Relaxed structures from a DFT study of a free-standing (111) film of 5 cation layers cut from non-polar orthorhombic (Pbcn) HfO2; indexed on a 4.9 × 5.7 × 5.2 Å cell, with 2 × (O replaced by NH) on each face per 48 Å² cell

They can include metastable forms, forms that only their symmetry keeps from distorting, and reference structures, such as a clean host or a free molecule. Many lattices were held, and may come from another functional. Learned potentials proposed many of the starting structures, and made any amorphous part.

A film (4 H, 20 Hf, 4 N and 36 O atoms), relaxed in r2SCAN+rVV10:
64
Lattice="7.1478 0 0 -3.3584 6.7313 0 0 0 30.2" pbc="T T F"
H 0.395 1.677 7.019
H 1.886 2.254 7.228
N 1.071 1.926 7.74
O 3.449 0.048 8.261
O 5.401 2.432 8.289
O 3.471 5.981 8.564
Hf 1.553 0.092 9.014
Hf 5.155 0.534 9.088
O -1.434 4.783 9.064
Hf 3.922 3.807 9.237
Hf -0.023 3.285 9.265
O 1.883 3.942 9.518
O -0.063 1.405 10.115
O 3.872 1.957 10.138
O 2.052 0.023 10.952
O 1.561 6.442 10.98
O 3.897 4.437 11.153
N -0.113 3.825 11.387
Hf 1.844 4.548 11.691
Hf 3.598 1.146 11.956
Hf 0.126 1.734 12.157
O 2.057 2.448 12.244
Hf -1.587 5.098 12.173
O 5.292 1.924 12.722
O -3.046 6.585 12.924
O -0.13 6.243 13.212
O 2.2 4.686 13.723
O -2.095 4.387 14.039
O 0.179 2.373 14.227
O 3.358 1.914 14.708
Hf 5.357 2.518 14.785
Hf 3.664 5.886 14.767
O 5.463 0.397 15.142
Hf 1.808 3.197 15.09
Hf 0.134 6.528 15.22
O -1.872 6.711 15.705
O 0.358 4.631 15.869
O 3.213 4.413 16.18
O 5.584 2.676 16.805
O 1.321 2.489 17.004
O 3.576 0.451 17.253
Hf 1.563 0.626 17.743
Hf -0.126 3.893 17.728
O 6.724 0.034 17.863
O -1.642 5.206 18.115
Hf 3.543 4.624 18.186
Hf 5.117 1.246 18.328
O 1.475 4.778 18.695
O 3.775 2.775 18.959
O -0.525 2.523 19.23
O 1.898 0.858 19.733
O 4.662 0.574 20.188
O 3.588 5.243 20.242
Hf 1.531 5.255 20.637
Hf 3.347 2.259 20.968
O -0.456 4.95 20.989
Hf -2.023 6.3 21.087
Hf -0.31 2.676 21.23
N 1.679 3.371 21.449
O 4.943 2.966 21.849
O 0.016 0.83 21.895
N 2.736 0.672 22.454
H 3.528 0.227 22.909
H 2.234 1.176 23.181

A film (4 H, 20 Hf, 4 N and 36 O atoms), relaxed in r2SCAN+rVV10:
64
Lattice="7.1478 0 0 -3.3584 6.7313 0 0 0 30.1" pbc="T T F"
H 0.392 1.678 6.979
H 1.884 2.255 7.186
N 1.07 1.926 7.699
O 3.448 0.042 8.217
O 5.401 2.432 8.245
O 3.472 5.979 8.519
Hf 1.553 0.09 8.971
Hf 5.155 0.532 9.041
O -1.436 4.782 9.027
Hf -0.025 3.284 9.225
Hf 3.919 3.807 9.195
O 1.88 3.942 9.477
O -0.066 1.403 10.072
O 3.867 1.952 10.087
O 2.043 0.023 10.911
O 1.559 6.438 10.932
O 3.894 4.433 11.112
N -0.115 3.823 11.349
Hf 1.841 4.546 11.656
Hf 3.599 1.143 11.904
Hf 0.135 1.727 12.115
Hf -1.591 5.096 12.131
O 2.061 2.446 12.188
O 5.294 1.918 12.675
O -3.052 6.58 12.887
O -0.128 6.242 13.163
O 2.198 4.676 13.69
O -2.097 4.388 13.999
O 0.186 2.376 14.181
O 3.355 1.92 14.672
Hf 5.36 2.514 14.726
Hf 3.658 5.878 14.734
O 5.458 0.395 15.106
Hf 1.805 3.2 15.075
Hf 0.125 6.527 15.169
O -1.878 6.718 15.662
O 0.348 4.636 15.831
O 3.197 4.426 16.164
O 5.596 2.68 16.743
O 1.305 2.495 16.985
O 3.57 0.445 17.2
Hf 1.567 0.626 17.707
Hf -0.138 3.917 17.7
O 6.724 0.048 17.828
O -1.666 5.209 18.063
Hf 5.124 1.264 18.22
Hf 3.519 4.651 18.186
O 1.448 4.815 18.657
O 3.748 2.767 18.868
O -0.571 2.546 19.191
O 1.904 0.823 19.69
O 4.652 0.591 20.1
O 3.566 5.216 20.255
Hf 1.443 5.337 20.593
Hf 3.326 2.184 20.843
Hf -2.04 6.299 21.102
Hf -0.41 2.778 21.185
O 1.702 3.33 21.238
N -0.431 4.942 21.169
O 4.851 2.864 21.802
O 0.04 0.939 21.869
N 2.672 0.765 22.438
H 3.438 0.318 22.93
H 2.155 1.312 23.121

A film (4 H, 20 Hf, 4 N and 36 O atoms), relaxed in r2SCAN+rVV10:
64
Lattice="7.1478 0 0 -3.3584 6.7313 0 0 0 29.3" pbc="T T F"
H 4.936 2.998 6.981
H 2.906 6.224 7.184
O 0.686 2.378 7.958
N 4.837 2.997 7.997
O 2.897 0.424 8.14
N 3 6.338 8.2
Hf 1.022 0.655 8.833
Hf 4.613 0.981 8.895
Hf -0.473 3.529 9.151
Hf 3.396 4.28 9.169
O 1.378 4.3 9.614
O -1.886 5.164 9.565
O -0.677 1.712 10.028
O 3.685 2.49 10.189
O 4.308 0.04 10.666
O 1.518 0.726 10.878
O 3.266 5.119 11.074
O -0.5 3.964 11.333
Hf 1.305 5.02 11.637
Hf -1.996 5.467 11.74
Hf 3.303 1.464 11.91
Hf -0.036 1.891 12.026
O 1.807 2.926 12.334
O 5.171 1.783 12.591
O -0.244 6.198 12.762
O 0.367 0.18 13.035
O 4.659 4.409 13.427
O 1.906 5.168 13.691
O -0.145 2.854 13.938
O 3.206 1.722 14.139
Hf 5.058 2.722 14.508
Hf 1.732 3.207 14.571
Hf 3.691 5.872 14.729
Hf 0.365 6.357 14.792
O 5.575 0.625 15.161
O -1.58 6.224 15.362
O 3.516 3.911 15.609
O 0.764 4.669 15.872
O 1.267 2.167 16.265
O 5.666 2.881 16.538
O 3.611 0.564 16.709
O 3.616 6.152 16.966
Hf 1.669 0.456 17.274
Hf 5.478 0.883 17.39
Hf 0.27 3.611 17.56
Hf 4.118 4.059 17.663
O -1.225 5.114 17.967
O 2.156 3.96 18.225
O 0.116 1.622 18.422
O 4.473 2.308 18.633
O 1.738 6.588 19.111
O 2.31 0.635 19.272
O 0.161 3.914 19.736
O 4.044 4.779 19.686
Hf 2.026 4.799 20.131
Hf -1.252 5.549 20.149
Hf 4.168 1.367 20.405
Hf 0.611 1.692 20.467
N 2.422 2.739 21.1
O 5.884 1.923 21.16
N 0.585 6.082 21.303
O -2.411 6.7 21.341
H 2.517 2.854 22.115
H 0.486 6.081 22.319

A film (4 H, 20 Hf, 4 N and 36 O atoms), relaxed in r2SCAN+rVV10:
64
Lattice="7.1478 0 0 -3.3584 6.7313 0 0 0 29.6" pbc="T T F"
H -0.193 2.113 6.986
H 1.314 2.654 7.211
N 0.491 2.327 7.709
O 2.873 0.627 8.306
O 4.861 3.017 8.277
O 3.008 6.348 8.521
Hf 0.979 0.573 9.039
Hf 4.633 1.052 9.081
Hf -0.516 3.682 9.321
Hf 3.417 4.283 9.31
O 1.415 4.226 9.506
O -1.881 5.283 9.522
O -0.583 1.749 10.055
O 3.66 2.483 10.347
O 4.345 0.03 10.788
O 1.521 0.72 11.026
O 3.296 5.053 11.183
N -0.493 4.012 11.401
Hf 1.295 5.007 11.805
Hf -1.974 5.459 11.913
Hf 3.303 1.464 12.077
Hf -0.039 1.966 12.125
O 1.835 2.931 12.484
O 5.174 1.809 12.715
O -0.227 6.231 12.919
O 0.364 0.218 13.181
O 4.66 4.44 13.59
O 1.899 5.177 13.836
O -0.139 2.869 14.082
O 3.223 1.737 14.296
Hf 5.069 2.739 14.649
Hf 1.735 3.202 14.74
Hf 3.695 5.913 14.861
Hf 0.36 6.375 14.953
O 5.565 0.646 15.306
O -1.58 6.246 15.52
O 3.531 3.938 15.766
O 0.77 4.675 16.012
O 1.276 2.165 16.42
O 5.656 2.884 16.683
O 3.614 0.575 16.887
O 3.594 6.184 17.118
Hf 1.68 0.418 17.476
Hf 5.485 0.919 17.524
Hf 0.255 3.656 17.689
Hf 4.135 4.108 17.796
N -1.225 5.103 18.2
O 2.134 4.061 18.418
O 0.12 1.663 18.576
O 4.443 2.354 18.814
O 1.771 6.632 19.254
O 2.224 0.635 19.547
O 0.162 3.831 20.078
O 4.015 4.889 20.095
Hf 2.012 4.83 20.292
Hf -1.202 5.433 20.28
Hf 4.156 1.331 20.52
Hf 0.66 1.81 20.563
O 2.42 2.767 21.081
O 5.915 1.757 21.298
O 0.569 6.097 21.324
N 1.149 0.056 21.893
H -3.031 6.46 22.392
H 1.835 0.269 22.614
